Relaxed surfaces of FePdP (P-62m)

Miller indices refer to the conventional cell with roughly a = 6.0 Å, c = 3.6 Å. A slab's termination, or an adsorbate's site, needn't be the most stable one. Unless it was free, the lattice is the bulk crystal's, which may come from another functional.

A (11-21) slab (18 Fe, 18 P and 18 Pd atoms, net moment 0.7 μB), relaxed in r2SCAN with the first 18 atoms held:
54
Lattice="7.0528 0 0 0.6999 7.018 0 0 0 27.0248" pbc="T T F"
P 1.939 0.483 11.778
P 7.08 5.136 11.778
Pd 0.51 2.605 11.981
Pd 5.11 6.769 11.981
Fe 3.225 2.292 12.363
Fe 5.152 4.036 12.363
Pd 2.516 5.011 12.516
P 5.467 1.751 12.928
Fe 0.702 7.015 12.928
P 1.932 3.031 14.097
P 4.545 5.396 14.097
Pd 2.415 0.5 14.299
Pd 7.016 4.664 14.299
Fe 5.131 0.187 14.682
Fe 7.057 1.931 14.682
Pd 4.422 2.906 14.835
Fe 2.608 4.91 15.247
P 1.02 6.664 15.246
P 2.548 2.299 7.219
P 5.212 4.71 7.219
Pd 0.505 3.913 7.416
Pd 3.809 6.904 7.416
Fe 0.647 1.195 7.79
Pd 5.067 2.194 7.789
Fe 6.5 6.493 7.79
P 1.664 5.953 8.118
Fe 3.222 4.232 8.232
P 4.46 0.293 9.414
P 7.019 2.609 9.414
Pd 2.479 1.889 9.712
Pd 5.627 4.739 9.712
Fe 1.314 4.424 10.015
Fe 3.221 6.15 10.015
Pd 6.958 0.104 10.222
Fe 5.132 2.122 10.623
P 3.545 3.876 10.593
P 3.864 0.876 16.437
P 6.498 3.26 16.437
Pd 1.875 2.538 16.598
Pd 5.041 5.404 16.598
Fe 0.687 5.08 17.013
Fe 2.629 6.839 17.013
Pd 6.351 0.776 17.124
Fe 4.565 2.748 17.527
P 2.931 4.553 17.562
Pd 3.845 0.343 18.933
P 1.412 1.089 18.941
Pd 7.03 3.226 18.933
P 6.529 5.721 18.941
Fe 2.721 2.942 19.199
Fe 4.556 4.602 19.199
Pd 1.891 5.702 19.403
Fe 6.382 0.742 19.834
P 4.879 2.401 19.864

A (20-21) slab (30 Fe, 30 P and 30 Pd atoms, net moment 0.6 μB), relaxed in r2SCAN with the first 28 atoms held:
90
Lattice="9.4663 0 0 3.7877 11.4397 0 0 0 24.8789" pbc="T T F"
P 8.523 3.492 10.657
Pd 1.589 3.907 10.695
P 10.417 9.212 10.657
Pd 3.483 9.627 10.695
Fe 4.268 3.306 11.38
Fe 6.162 9.026 11.38
Pd 6.76 2.181 12.046
Pd 8.653 7.9 12.046
P 8.523 0.271 12.086
P 10.417 5.991 12.086
Pd 1.589 0.02 12.419
Fe 4.268 0.931 12.433
P 2.362 2.347 12.422
Fe 9.463 2.348 12.423
Pd 3.483 5.74 12.419
Fe 6.162 6.651 12.433
P 4.256 8.067 12.422
Fe 11.356 8.067 12.423
P 5.684 4.432 12.777
Pd 8.216 4.847 12.815
P 7.578 10.152 12.777
Pd 10.11 10.567 12.815
Fe 1.428 4.246 13.499
Fe 3.322 9.966 13.499
P 5.684 1.211 14.205
Pd 3.92 3.121 14.166
P 7.578 6.931 14.205
Pd 5.814 8.841 14.166
Fe 11.799 7.071 7.342
P 6.59 4.123 7.87
Pd 4.876 5.909 7.877
P 8.512 9.848 7.87
Pd 2.998 0.265 7.951
P 9.945 6.064 8.104
P 8.067 0.385 8.167
Fe 5.733 0.417 8.302
Pd 9.256 3.782 8.322
Fe 2.373 4.75 8.255
Fe 7.623 6.117 8.28
P 4.016 8.222 8.269
Pd 11.123 9.506 8.299
Fe 4.239 10.495 8.262
P 2.042 2.482 8.375
Pd 4.473 2.978 8.523
Pd 6.405 8.745 8.514
Fe 7.106 2.322 9.211
Fe 9.012 8.033 9.201
Pd 9.642 1.296 9.831
P 3.827 5.052 9.935
P 5.7 10.795 9.94
Pd 11.494 6.935 9.995
Fe 4.762 7.165 10.246
Fe 7.121 0.006 10.318
Fe 2.875 1.442 10.286
P 5.204 1.432 10.306
Pd 6.331 4.789 10.335
Fe 8.997 5.714 10.311
P 7.104 7.161 10.283
Pd 8.231 10.496 10.347
Pd 8.2 0.945 14.512
Fe 6.612 3.306 14.537
Pd 10.083 6.669 14.505
Fe 8.515 9.018 14.541
Fe 1.413 1.914 14.613
P 9.012 3.314 14.57
Fe 3.315 7.627 14.559
P 10.907 9.028 14.558
Pd 3.445 0.054 14.886
P 2.843 5.4 14.922
P 4.704 11.109 14.935
Pd 5.355 5.826 15
Fe 8.015 5.155 15.663
Fe 9.893 10.873 15.658
Pd 10.523 4.147 16.358
Pd 12.389 9.774 16.36
Pd 5.251 1.873 16.548
Pd 7.122 7.628 16.509
P 4.583 7.913 16.484
P 2.629 2.248 16.606
Fe 7.954 2.784 16.553
Fe 3.789 4.237 16.604
Fe 9.849 8.514 16.566
Fe 5.647 9.957 16.629
P 6.079 4.16 16.673
P 7.96 9.881 16.757
Pd 2.504 6.75 16.923
P 7.581 0.565 16.986
Pd 0.535 0.921 16.997
P 9.49 6.297 16.99
Fe 3.25 0.332 17.553

A (10-10) slab (12 Fe, 12 P and 12 Pd atoms), relaxed in r2SCAN:
36
Lattice="7.0528 0 0 3.2419 6.2636 0 0 0 23.7312" pbc="T T F"
Pd 4.891 0.83 7.32
Pd 2.986 3.962 7.32
P 2.672 1.626 7.483
P 7.819 4.758 7.483
Fe 0.761 0.463 8.066
Fe 5.909 3.595 8.066
P 6.184 1.617 9.215
P 4.279 4.749 9.215
Fe 3.973 2.417 9.295
Pd 8.279 2.892 9.296
Fe 9.121 5.549 9.295
Pd 6.374 6.024 9.296
Fe 0.733 0.446 10.567
Fe 5.88 3.578 10.567
P 2.649 1.612 10.975
P 7.797 4.744 10.975
Pd 5.166 0.997 11.394
Pd 3.26 4.129 11.394
Pd 7.76 2.576 12.344
Pd 5.855 5.708 12.344
P 0.109 0.066 12.752
P 5.257 3.198 12.752
Fe 3.323 2.022 13.158
Fe 8.47 5.154 13.158
Fe 1.417 0.862 14.44
Pd 5.733 1.343 14.413
Fe 6.564 3.994 14.44
Pd 3.828 4.474 14.413
P 3.632 0.065 14.524
P 1.727 3.196 14.524
Fe 3.362 2.046 15.653
Fe 8.51 5.177 15.653
P 0.113 0.069 16.236
P 5.261 3.201 16.236
Pd 7.484 2.408 16.41
Pd 5.578 5.539 16.41

A (21-31) slab (18 Fe, 18 P and 18 Pd atoms, net moment 0.5 μB), relaxed in r2SCAN with the first 23 atoms held:
54
Lattice="7.0528 0 0 1.269 9.3809 0 0 0 24.3943" pbc="T T F"
Pd 2.505 2.219 10.225
Pd 5.058 0.403 10.302
P 3.838 9.035 10.315
Fe 5.15 3.119 10.61
P 5.467 5.463 10.61
P 7.087 1.909 10.919
Fe 7.057 7.171 11.049
Fe 3.225 4.824 11.06
Pd 7.563 4.4 11.312
P 1.932 6.428 12.05
Pd 4.422 7.177 12.037
Pd 1.869 8.992 11.96
Fe 3.244 0.511 12.345
P 3.562 2.856 12.344
P 6.45 8.682 12.653
Fe 1.32 2.217 12.795
Fe 5.152 4.564 12.784
Pd 5.657 1.792 13.047
Pd 7.016 6.385 13.695
P 7.08 3.821 13.785
Pd 2.516 4.57 13.771
P 1.657 0.249 14.079
Fe 2.608 7.285 14.08
P 1.058 1.365 7.172
Fe 2.096 8.476 7.3
P 3.901 7.148 7.51
Fe 2.529 2.96 7.611
Fe 5.919 0.706 7.682
Pd 3.189 0.35 7.994
P 4.588 2.441 8.41
Pd 4.376 4.912 8.453
Pd 7.019 3.086 8.587
P 7.369 8.071 8.795
Fe 7.016 5.776 8.958
P 1.936 4.569 9.093
Fe 0.641 0.399 9.34
Fe 5.182 7.42 9.326
Pd 2.418 6.997 9.565
P 4.534 5.999 14.426
Fe 3.252 1.944 14.503
Fe 7.782 8.978 14.503
Pd 5.006 8.501 14.68
P 5.283 1.328 15.591
Pd 0.583 1.94 15.603
Pd 5.09 3.735 15.561
Fe 0.676 4.661 15.779
P 0.989 6.944 16.016
P 2.598 3.409 16.19
Fe 5.838 6.326 16.238
Fe 2.623 8.621 16.158
Pd 3.134 5.833 16.415
Pd 3.167 1.144 16.919
Pd 6.782 8.8 16.924
P 4.541 7.975 17.199
